Relaxed structures: Pm-3m LaMg(110) on R-3m CuInO2(11-20)

3 cells of LaMg(110) on 2 of CuInO2(11-20), with [1-11] along [2-201]; the film is strained by +3.2% and −3.9% in the plane and +1.1% along its normal. The learned potential PET-MAD placed the film on the substrate, for up to three pairs of terminations. DFT then relaxed up to 6 Å on each side of the interface, with the rest of the substrate held and the rest of the film rigid, and the same atoms of each slab alone.

The interface (28 Cu, 28 In, 15 La, 15 Mg and 56 O atoms), relaxed in r2SCAN+rVV10:
142
Lattice="-3.8097 5.786 0 -7.6194 -5.786 0 0 0 48" pbc="T T F"
O -8.395 -1.834 6.59
O -2.68 -1.834 6.59
O -8.748 1.81 6.602
O -3.033 1.81 6.602
In -6.668 -2.906 6.686
Cu -8.572 -0.012 6.72
Cu -2.858 -0.012 6.72
In -4.763 2.88 6.686
In -7.619 2.888 8.117
In -1.905 2.888 8.117
O -7.659 -3.983 8.263
O -5.676 -1.816 8.257
Cu -5.717 -0.007 8.334
O -5.754 1.803 8.263
O -3.771 3.97 8.257
Cu -3.812 5.779 8.334
O -8.573 -1.833 9.838
O -2.859 -1.833 9.838
Cu -8.567 -0.003 9.829
Cu -2.852 -0.003 9.829
O -8.569 1.829 9.841
O -2.855 1.829 9.841
In -6.666 -2.895 9.869
In -4.761 2.891 9.869
O -7.619 -3.955 11.485
In -3.81 -2.893 11.485
O -5.715 -1.831 11.485
Cu -5.715 0 11.485
Cu 0 0 11.485
O -5.715 1.831 11.485
In -1.905 2.893 11.485
O -3.81 3.955 11.485
In -6.667 -2.893 13.135
O -8.572 -1.831 13.135
O -2.857 -1.831 13.135
Cu -8.572 0 13.135
Cu -2.857 0 13.135
O -8.572 1.831 13.135
O -2.857 1.831 13.135
In -4.762 2.893 13.135
O -7.619 -3.955 14.785
In -3.81 -2.893 14.785
O -5.715 -1.831 14.785
Cu -5.715 0 14.785
Cu 0 0 14.785
O -5.715 1.831 14.785
In -1.905 2.893 14.785
O -3.81 3.955 14.785
In -6.667 -2.893 16.434
O -8.572 -1.831 16.434
O -2.857 -1.831 16.434
Cu -8.572 0 16.434
Cu -2.857 0 16.434
O -8.572 1.831 16.434
O -2.857 1.831 16.434
In -4.762 2.893 16.434
O -7.619 -3.955 18.084
In -3.81 -2.893 18.084
O -5.715 -1.831 18.084
Cu -5.715 0 18.084
Cu 0 0 18.084
O -5.715 1.831 18.084
In -1.905 2.893 18.084
O -3.81 3.955 18.084
In -6.667 -2.893 19.733
O -8.572 -1.831 19.733
O -2.857 -1.831 19.733
Cu -8.572 0 19.733
Cu -2.857 0 19.733
O -8.572 1.831 19.733
O -2.857 1.831 19.733
In -4.762 2.893 19.733
O -7.619 -3.955 21.383
In -3.81 -2.893 21.383
O -5.715 -1.831 21.383
Cu -5.715 0 21.383
Cu 0 0 21.383
O -5.715 1.831 21.383
In -1.905 2.893 21.383
O -3.81 3.955 21.383
In -6.667 -2.893 23.033
O -8.572 -1.831 23.033
O -2.857 -1.831 23.033
Cu -8.572 0 23.033
Cu -2.857 0 23.033
O -8.572 1.831 23.033
O -2.857 1.831 23.033
In -4.762 2.893 23.033
O -7.601 -3.959 24.713
In -9.514 -2.898 24.665
In -3.814 -2.861 24.652
O -5.747 -1.829 24.728
Cu -5.765 -0.011 24.674
Cu -0.009 0.004 24.714
O -5.724 1.806 24.654
O -3.804 3.965 24.668
Cu -2.695 0.039 26.128
O -2.772 -1.802 26.193
O -8.561 -1.74 26.188
Cu -8.527 0.082 26.161
O -8.599 1.91 26.297
O -2.782 1.867 26.334
In -4.712 2.844 26.288
In -6.7 -2.903 26.409
Cu -0.244 -0.047 27.755
In -3.812 -2.85 27.939
Cu -6.26 0.136 27.948
O -5.699 1.887 27.918
O -7.61 -4.06 28.049
O -3.925 3.946 28.014
La -9.236 -2.38 28.322
O -6.742 -1.599 28.267
In -3.519 0.29 28.625
La -5.114 3.335 29.931
Mg -7.205 -4.761 30.065
La -5.564 -1.675 30.247
Mg -7.789 1.036 30.36
Mg -2.771 1.098 31
Mg -3.445 -2.173 33.031
Mg -3.027 3.305 33.037
Mg -7.359 -2.256 33.112
La -9.169 0.719 33.161
La -5.339 0.821 33.21
La -1.166 0.296 33.421
Mg -7.128 -4.896 36.044
La -9.033 -2.003 36.044
La -5.223 -2.003 36.044
Mg -7.128 0.889 36.044
Mg -3.318 0.889 36.044
La -5.223 3.783 36.044
Mg -7.124 -2.001 38.882
Mg -3.315 -2.001 38.882
La -9.035 0.892 38.873
La -5.226 0.892 38.873
La -1.416 0.892 38.873
Mg -3.315 3.785 38.882
La -9.035 -2.009 41.609
La -5.225 -2.009 41.609
La -5.225 3.777 41.609
Mg -7.13 -4.902 41.657
Mg -7.13 0.884 41.657
Mg -3.32 0.884 41.657

The strained slab of Pm-3m LaMg(110) alone (15 La and 15 Mg atoms), relaxed in r2SCAN+rVV10:
30
Lattice="-3.8097 5.786 0 -7.6194 -5.786 0 0 0 25.6" pbc="T T F"
Mg -7.125 -4.456 7.01
Mg -7.137 1.338 7.008
Mg -3.321 1.334 7.009
La -9.024 -1.579 7.168
La -5.226 -1.568 7.168
La -5.221 4.212 7.168
Mg -7.138 -1.829 9.898
Mg -3.333 -1.826 9.894
La -9.048 1.112 9.862
La -5.241 1.116 9.858
La -1.43 1.114 9.859
Mg -3.33 3.959 9.895
Mg -7.14 -4.491 12.695
La -9.045 -1.598 12.695
La -5.235 -1.598 12.695
Mg -7.14 1.295 12.695
Mg -3.33 1.295 12.695
La -5.235 4.188 12.695
Mg -7.136 -1.595 15.533
Mg -3.326 -1.595 15.533
La -9.047 1.298 15.524
La -5.237 1.298 15.524
La -1.428 1.298 15.524
Mg -3.326 4.191 15.533
Mg -7.142 -4.496 18.308
La -9.046 -1.603 18.26
La -5.237 -1.603 18.26
Mg -7.142 1.29 18.308
Mg -3.332 1.29 18.308
La -5.237 4.183 18.26
